Relaxed point defects in In5Ni13N4Pd4Zn2 (P4/mmm)

Each is one defect in a periodic cell, named by the atoms that it adds and removes. Nearby atoms may have rearranged, and its site needn't be the most stable one. Unless it was free, the lattice is the bulk crystal's, which may come from another functional.

One N vacancy (In25N19Ni65Pd20Zn10), relaxed in r2SCAN:
139
Lattice="-7.7545 -3.8773 0 -3.8773 7.7545 0 -11.6318 7.7545 -22.7667" pbc="T T T"
Ni -21.318 9.696 -22.759
Ni -17.455 9.688 -22.759
Ni -13.568 9.686 -22.76
Ni -17.451 13.576 -22.759
In -19.355 3.904 -22.728
Ni -17.448 5.814 -22.728
In -19.359 7.722 -22.728
In -15.541 7.726 -22.728
In -19.413 11.663 -22.728
Ni -17.444 3.849 -20.861
Ni -19.415 5.813 -20.86
Ni -15.479 5.82 -20.861
N -13.573 5.822 -20.869
Ni -17.452 7.785 -20.86
Ni -13.57 7.756 -20.868
N -21.32 9.697 -20.869
Ni -19.386 9.694 -20.868
N -17.452 9.691 -20.869
Ni -15.507 9.7 -20.868
N -13.567 9.69 -20.869
Ni -17.442 11.631 -20.867
Ni -13.575 11.636 -20.866
Ni -15.511 13.566 -20.867
In -15.534 3.909 -18.996
Ni -17.447 5.818 -18.989
Ni -13.563 5.827 -18.964
In -19.359 7.726 -18.996
In -15.539 7.73 -18.997
In -11.602 7.782 -18.996
Ni -17.454 9.703 -18.965
Ni -13.577 9.688 -18.965
In -15.508 11.634 -18.959
Ni -13.562 13.567 -18.965
Ni -17.446 3.882 -17.086
Ni -13.577 3.876 -17.075
N -17.447 5.817 -17.107
Ni -15.512 5.818 -17.084
N -13.569 5.82 -17.082
Ni -11.632 5.824 -17.074
N -9.689 5.816 -17.082
Ni -17.448 7.752 -17.084
Ni -13.57 7.756 -17.077
Ni -19.385 9.695 -17.075
N -17.45 9.695 -17.082
Ni -15.507 9.688 -17.075
N -13.571 9.691 -17.082
Ni -11.627 9.694 -17.083
Ni -13.563 11.634 -17.076
Ni -17.447 5.814 -15.252
Ni -13.574 5.813 -15.231
Ni -9.695 5.819 -15.231
Ni -17.445 9.688 -15.231
Ni -13.565 9.694 -15.231
In -15.508 3.876 -15.119
In -11.631 3.878 -15.12
In -15.507 7.755 -15.12
In -11.633 7.754 -15.12
In -11.631 11.634 -15.12
Pd -13.57 3.877 -13.161
Pd -9.693 3.878 -13.161
Pd -15.509 5.816 -13.165
Pd -11.632 5.816 -13.161
Pd -7.754 5.816 -13.161
Pd -17.447 7.754 -13.165
Pd -13.57 7.754 -13.16
Pd -9.693 7.755 -13.166
Pd -15.508 9.693 -13.161
Pd -11.631 9.694 -13.166
Zn -13.57 1.938 -11.389
Zn -15.51 3.879 -11.39
Zn -11.632 3.878 -11.388
Zn -7.754 3.877 -11.39
Zn -13.571 5.816 -11.389
Zn -9.693 5.817 -11.389
Zn -15.51 7.754 -11.39
Zn -11.631 7.756 -11.39
Zn -13.569 9.694 -11.389
Zn -9.693 9.693 -11.389
Pd -11.632 1.939 -9.617
Pd -7.754 1.939 -9.615
Pd -13.571 3.878 -9.616
Pd -9.693 3.878 -9.616
Pd -5.816 3.878 -9.616
Pd -15.509 5.817 -9.616
Pd -11.631 5.817 -9.617
Pd -7.755 5.817 -9.617
Pd -13.57 7.755 -9.617
Pd -9.693 7.756 -9.616
In -11.632 0 -7.66
In -11.632 3.878 -7.659
In -7.755 3.878 -7.659
In -11.633 7.754 -7.659
In -7.755 7.754 -7.658
Ni -9.693 1.941 -7.542
Ni -5.817 1.94 -7.542
Ni -13.571 5.817 -7.542
Ni -9.694 5.818 -7.537
Ni -5.816 5.818 -7.542
Ni -9.695 0 -5.697
Ni -11.633 1.936 -5.699
N -9.694 1.939 -5.691
Ni -7.755 1.937 -5.699
N -5.816 1.937 -5.691
Ni -3.877 1.938 -5.699
Ni -13.571 3.877 -5.697
Ni -9.694 3.878 -5.695
Ni -5.815 3.876 -5.698
N -13.57 5.815 -5.691
Ni -11.63 5.814 -5.695
N -9.694 5.815 -5.685
Ni -7.758 5.814 -5.695
N -5.818 5.815 -5.691
Ni -9.694 7.752 -5.695
Ni -9.686 -1.942 -3.799
In -7.755 -0.001 -3.791
Ni -9.693 1.942 -3.799
Ni -5.817 1.928 -3.799
In -11.634 3.874 -3.79
In -7.755 3.873 -3.791
In -3.878 3.875 -3.789
Ni -9.695 5.812 -3.778
Ni -5.825 5.811 -3.799
In -7.754 7.753 -3.791
Ni -7.748 -1.94 -1.875
Ni -9.688 -0.001 -1.883
Ni -5.816 -0.008 -1.875
N -9.69 1.936 -1.885
Ni -7.755 1.937 -1.88
N -5.819 1.937 -1.885
Ni -3.876 1.931 -1.883
N -1.939 1.933 -1.885
Ni -9.694 3.881 -1.876
Ni -5.821 3.873 -1.883
Ni -7.762 5.814 -1.876
N -5.816 5.817 -1.885
Ni -3.879 5.82 -1.883
Ni -5.817 7.752 -1.88
N -9.694 5.814 -1.85
In -3.877 3.877 0
